Relaxed structures: Fd-3m ZnGa2O4(100) on C2/m Ga2O3(100)

1 cell of ZnGa2O4(100) on 2 of Ga2O3(100), with [01-1] along [001]; the film is strained by +3.3% and −1.3% in the plane and −1.1% along its normal. The learned potential PET-MAD placed the film on the substrate, for up to three pairs of terminations. DFT then relaxed up to 6 Å on each side of the interface, with the rest of the substrate held and the rest of the film rigid, and the same atoms of each slab alone.

The interface (50 Ga, 84 O and 9 Zn atoms), relaxed in r2SCAN+rVV10:
143
Lattice="0 5.807 0 -6.0793 0 0 0 0 56" pbc="T T F"
O -4.562 1.219 6.832
O -1.522 1.219 6.832
O -4.56 4.522 6.851
O -1.52 4.522 6.851
Ga -3.042 5.777 7.109
Ga -0.002 5.777 7.109
Ga -4.56 2.866 7.71
Ga -1.52 2.866 7.71
O -3.04 2.854 8.772
O 0 2.854 8.772
O -3.04 5.8 9
O 0 5.8 9
Ga -4.559 5.769 10.014
Ga -1.52 5.769 10.014
Ga -3.042 2.958 10.72
Ga -0.002 2.958 10.72
O -4.561 1.573 10.925
O -1.521 1.573 10.925
O -4.561 4.153 10.855
O -1.522 4.153 10.855
O -3.04 2.749 12.744
O 0 2.749 12.744
O -3.04 0.141 12.832
O 0 0.141 12.832
Ga -4.559 1.353 12.912
Ga -1.52 1.353 12.912
Ga -3.04 4.341 13.72
Ga 0 4.341 13.72
O -4.559 1.485 14.842
O -1.52 1.485 14.842
O -4.559 4.299 14.758
O -1.52 4.299 14.758
Ga -3.04 1.442 15.881
Ga 0 1.442 15.881
Ga -4.559 4.431 16.689
Ga -1.52 4.431 16.689
O -3.04 5.643 16.769
O 0 5.643 16.769
O -3.04 3.035 16.857
O 0 3.035 16.857
O -4.559 4.206 18.685
O -1.52 4.206 18.685
O -4.559 1.599 18.773
O -1.52 1.599 18.773
Ga -3.04 2.811 18.853
Ga 0 2.811 18.853
Ga -4.559 5.799 19.661
Ga -1.52 5.799 19.661
O -3.04 5.756 20.7
O 0 5.756 20.7
O -3.04 2.943 20.784
O 0 2.943 20.784
Ga -4.559 2.9 21.822
Ga -1.52 2.9 21.822
Ga -3.04 0.081 22.63
Ga 0 0.081 22.63
O -4.559 1.293 22.71
O -1.52 1.293 22.71
O -4.559 4.492 22.798
O -1.52 4.492 22.798
O -3.016 5.669 24.616
O -0.017 5.667 24.622
O -3.025 3.084 24.705
O -0.015 3.074 24.702
Ga -4.565 4.27 24.792
Ga -1.519 4.288 24.812
Ga -2.974 1.466 25.546
Ga -0.012 1.462 25.563
O -4.524 1.403 26.498
O -1.501 1.452 26.648
O -4.59 4.404 26.702
O -1.548 4.396 26.79
Ga -3.102 4.259 27.757
Ga -0.007 4.469 27.821
Ga -4.552 1.434 28.356
O -6.067 0.303 28.609
Ga -1.335 1.729 28.62
O -3.063 2.603 28.573
O -5.883 2.831 28.641
O -3.388 5.72 28.913
O -1.4 4.208 30.402
O -1.578 1.361 30.476
Ga -2.424 5.606 30.514
Zn -1.618 2.841 31.595
O -3.335 5.672 32.291
O -3.382 2.78 32.63
O -5.91 5.69 32.578
Ga -4.682 1.282 32.687
O -5.969 2.772 32.682
Ga -4.703 4.27 32.674
Zn -1.567 5.682 33.458
O -4.621 1.47 34.615
Ga -3.12 2.783 34.622
Ga -0.094 2.777 34.636
O -4.627 4.088 34.608
O -1.616 1.458 34.676
O -1.615 4.1 34.676
Zn -4.648 5.68 35.728
O -2.977 2.78 36.589
O -0.242 2.78 36.588
Ga -1.609 1.328 36.675
Ga -1.609 4.232 36.675
O -2.977 5.684 36.763
O -0.242 5.684 36.763
Zn -4.649 2.78 37.663
O -1.609 1.191 38.654
O -1.609 4.369 38.654
Ga -3.129 5.684 38.732
Ga -0.09 5.684 38.733
O -4.649 1.191 38.81
O -4.649 4.369 38.81
Zn -1.609 2.78 39.802
O -6.017 5.683 40.702
O -3.281 5.684 40.702
Ga -4.649 1.328 40.789
Ga -4.649 4.232 40.789
O -6.017 2.78 40.876
O -3.281 2.78 40.877
Zn -1.609 5.684 41.776
O -4.649 1.466 42.768
Ga -3.129 2.78 42.846
Ga -0.09 2.78 42.846
O -4.649 4.094 42.767
O -1.609 1.466 42.923
O -1.609 4.094 42.923
Zn -4.656 5.684 43.883
O -2.972 2.776 44.818
O -0.247 2.783 44.821
Ga -1.591 1.331 44.911
Ga -1.628 4.238 44.899
O -2.982 5.707 44.939
O -0.243 5.668 44.953
Zn -4.647 2.73 45.856
O -1.596 1.158 46.916
O -1.645 4.435 46.871
Ga -0.059 5.635 46.896
Ga -3.179 5.744 46.868
O -4.706 1.121 47.041
O -4.585 4.362 47.079
Zn -1.612 2.815 48.162
Ga -4.663 3.092 48.746
O -3.131 2.479 49.162
O -0.194 3.49 49.158

The strained slab of Fd-3m ZnGa2O4(100) alone (18 Ga, 36 O and 9 Zn atoms), relaxed in r2SCAN+rVV10:
63
Lattice="0 5.807 0 -6.0793 0 0 0 0 32" pbc="T T F"
O -2.528 4.002 6.568
O -1.315 1.257 6.663
Ga -2.179 5.63 6.939
Zn -1.639 2.773 7.678
O -3.265 5.735 8.68
O -5.877 5.644 8.778
O -5.965 2.8 8.877
O -3.342 2.751 8.941
Ga -4.586 4.266 8.917
Ga -4.681 1.288 8.956
Zn -1.502 5.704 9.799
O -4.65 1.479 10.882
Ga -3.108 2.776 10.897
Ga -0.081 2.811 10.881
O -4.612 4.096 10.865
O -1.585 1.478 10.962
O -1.591 4.11 10.957
Zn -4.629 5.686 11.996
Ga -1.587 1.341 12.947
O -2.955 2.792 12.86
O -0.22 2.792 12.86
Ga -1.588 4.244 12.947
O -2.955 5.696 13.035
O -0.22 5.696 13.035
Zn -4.627 2.793 13.934
O -1.588 1.203 14.926
O -1.587 4.382 14.926
Ga -3.108 5.696 15.004
Ga -0.068 5.696 15.005
O -4.627 1.204 15.082
O -4.627 4.382 15.082
Zn -1.588 2.793 16.074
O -5.995 5.696 16.974
O -3.259 5.696 16.974
Ga -4.627 1.341 17.061
O -5.995 2.793 17.148
O -3.259 2.792 17.149
Ga -4.627 4.244 17.061
Zn -1.587 5.696 18.048
O -4.627 1.478 19.04
O -4.627 4.107 19.04
Ga -3.108 2.792 19.118
Ga -0.068 2.792 19.118
O -1.588 1.478 19.195
O -1.587 4.107 19.195
Zn -4.634 5.696 20.155
O -2.95 2.788 21.09
O -0.225 2.796 21.093
Ga -1.569 1.344 21.183
Ga -1.606 4.25 21.171
O -2.96 5.72 21.211
O -0.221 5.681 21.225
Zn -4.625 2.743 22.128
O -1.623 4.447 23.143
Ga -3.157 5.756 23.14
O -1.574 1.171 23.188
Ga -0.038 5.648 23.168
O -4.684 1.133 23.313
O -4.564 4.374 23.351
Zn -1.591 2.827 24.434
Ga -4.641 3.104 25.018
O -3.109 2.491 25.434
O -0.172 3.503 25.43

The interface (50 Ga, 84 O and 9 Zn atoms), relaxed in r2SCAN+rVV10:
143
Lattice="0 5.807 0 -6.0793 0 0 0 0 56" pbc="T T F"
O -4.562 1.219 6.608
O -1.522 1.219 6.608
O -4.56 4.522 6.626
O -1.52 4.522 6.626
Ga -3.042 5.777 6.885
Ga -0.002 5.777 6.885
Ga -4.56 2.866 7.485
Ga -1.52 2.866 7.485
O -3.04 2.854 8.547
O 0 2.854 8.547
O -3.04 5.8 8.775
O 0 5.8 8.775
Ga -4.559 5.769 9.79
Ga -1.52 5.769 9.79
Ga -3.042 2.958 10.496
Ga -0.002 2.958 10.496
O -4.561 4.153 10.631
O -1.522 4.153 10.631
O -4.561 1.573 10.7
O -1.521 1.573 10.7
O -3.04 2.749 12.519
O 0 2.749 12.519
O -3.04 0.141 12.607
O 0 0.141 12.607
Ga -4.559 1.353 12.687
Ga -1.52 1.353 12.687
Ga -3.04 4.341 13.495
Ga 0 4.341 13.495
O -4.559 4.299 14.534
O -1.52 4.299 14.534
O -4.559 1.485 14.618
O -1.52 1.485 14.618
Ga -3.04 1.442 15.656
Ga 0 1.442 15.656
Ga -4.559 4.431 16.464
Ga -1.52 4.431 16.464
O -3.04 5.643 16.544
O 0 5.643 16.544
O -3.04 3.035 16.632
O 0 3.035 16.632
O -4.559 1.599 18.549
O -1.52 1.599 18.549
O -4.559 4.206 18.461
O -1.52 4.206 18.461
Ga -3.04 2.811 18.629
Ga 0 2.811 18.629
Ga -4.559 5.799 19.436
Ga -1.52 5.799 19.436
O -3.04 5.756 20.475
O 0 5.756 20.475
O -3.04 2.943 20.559
O 0 2.943 20.559
Ga -4.559 2.9 21.598
Ga -1.52 2.9 21.598
Ga -3.04 0.081 22.406
Ga 0 0.081 22.406
O -4.559 1.293 22.485
O -1.52 1.293 22.485
O -4.559 4.492 22.574
O -1.52 4.492 22.574
O -3.031 5.667 24.397
O -0.011 5.663 24.393
O -3.032 3.076 24.487
O -0.013 3.069 24.467
Ga -4.566 4.266 24.564
Ga -1.519 4.282 24.578
Ga -3.004 1.46 25.341
Ga -0.036 1.46 25.33
O -4.562 1.421 26.296
O -1.516 1.427 26.415
O -4.582 4.39 26.489
O -1.519 4.401 26.53
Ga -3.067 4.311 27.513
Ga -6.073 4.436 27.581
Ga -4.617 1.542 28.15
O -6.023 0.256 28.447
Ga -1.48 1.532 28.408
O -3.086 2.674 28.354
O -3.079 0.098 28.513
O -6.073 2.807 28.467
O -1.731 1.276 30.342
Ga -2.925 5.72 30.468
O -4.038 4.354 30.617
Zn -1.441 2.385 31.819
Ga -4.497 4.338 32.415
O -3.05 0.085 32.496
O -5.743 0.006 32.565
O -5.826 2.838 32.649
O -3.124 2.823 32.733
Ga -4.471 1.345 32.842
Zn -1.345 0.016 33.569
O -4.464 4.229 34.538
O -4.474 1.626 34.711
O -1.409 1.63 34.735
Ga -5.977 2.964 34.672
Ga -2.951 2.96 34.672
O -1.42 4.252 34.733
Zn -4.465 5.773 35.745
O -2.79 2.942 36.631
O -0.054 2.942 36.631
Ga -1.422 1.491 36.718
Ga -1.422 4.394 36.718
O -2.789 0.039 36.806
O -0.054 0.039 36.806
Zn -4.462 2.942 37.705
O -1.422 1.353 38.697
O -1.422 4.532 38.697
Ga -5.982 0.039 38.776
Ga -2.942 0.039 38.775
O -4.461 1.353 38.853
O -4.462 4.532 38.853
Zn -1.422 2.943 39.845
O -5.829 0.039 40.745
O -3.094 0.039 40.745
Ga -4.462 1.491 40.832
Ga -4.462 4.394 40.832
O -5.829 2.943 40.919
O -3.094 2.942 40.92
Zn -1.422 0.039 41.819
O -4.462 1.628 42.811
O -4.462 4.257 42.81
Ga -5.982 2.942 42.889
Ga -2.942 2.942 42.889
O -1.422 1.628 42.966
O -1.422 4.257 42.966
Zn -4.54 0.038 43.952
O -2.795 0.074 44.916
Ga -1.401 1.493 44.943
O -2.777 2.928 44.853
O -0.067 2.94 44.862
Ga -1.42 4.41 44.935
O -0.088 0.049 45.096
Zn -4.473 2.817 45.902
Ga -3.066 0.07 46.795
O -1.558 4.574 46.881
O -1.52 1.363 47.021
O -4.385 4.465 46.98
O -4.504 1.26 47.073
Ga -6.037 0.039 47.194
Zn -1.972 2.998 47.968
Ga -4.528 4.178 48.895
O -5.957 5.185 48.978
O -3.104 3.343 49.401

The strained slab of Fd-3m ZnGa2O4(100) alone (18 Ga, 36 O and 9 Zn atoms), relaxed in r2SCAN+rVV10:
63
Lattice="0 5.807 0 -6.0793 0 0 0 0 33.6" pbc="T T F"
O -1.797 1.304 7.235
O -3.943 4.452 7.538
Ga -2.821 5.783 7.638
Zn -1.444 2.369 8.717
Ga -4.489 4.323 9.351
O -5.735 5.798 9.517
O -3.05 0.062 9.578
O -5.837 2.843 9.591
O -3.143 2.821 9.687
Ga -4.486 1.346 9.822
Zn -1.308 0.023 10.578
O -4.478 4.222 11.514
Ga -5.985 2.97 11.645
Ga -2.961 2.965 11.64
O -4.49 1.627 11.685
O -1.413 1.64 11.71
O -1.425 4.25 11.711
Zn -4.47 5.769 12.719
O -2.797 2.942 13.607
O -0.062 2.943 13.607
Ga -1.429 1.491 13.694
Ga -1.43 4.394 13.694
O -2.797 0.039 13.781
O -0.062 0.039 13.782
Zn -4.469 2.943 14.681
O -1.43 1.353 15.672
O -1.429 4.532 15.673
Ga -5.989 0.039 15.751
Ga -2.95 0.039 15.751
O -4.469 1.353 15.828
O -4.469 4.532 15.828
Zn -1.43 2.943 16.82
O -5.837 0.039 17.72
O -3.102 0.039 17.72
Ga -4.469 1.491 17.807
Ga -4.469 4.394 17.807
O -5.837 2.943 17.895
O -3.102 2.943 17.895
Zn -1.43 0.039 18.794
O -4.469 1.628 19.786
O -4.469 4.257 19.786
O -1.43 1.628 19.942
Ga -5.989 2.943 19.864
Ga -2.95 2.943 19.865
O -1.429 4.257 19.942
Zn -4.547 0.038 20.928
O -2.785 2.928 21.829
O -0.075 2.941 21.837
O -2.803 0.075 21.892
Ga -1.409 1.493 21.918
Ga -1.427 4.41 21.911
O -0.096 0.05 22.072
Zn -4.481 2.817 22.878
Ga -3.074 0.07 23.77
O -1.565 4.574 23.856
O -4.512 1.26 24.049
O -1.527 1.364 23.996
O -4.393 4.465 23.955
Ga -6.045 0.039 24.17
Zn -1.98 2.998 24.944
Ga -4.536 4.178 25.87
O -5.965 5.185 25.954
O -3.112 3.344 26.377
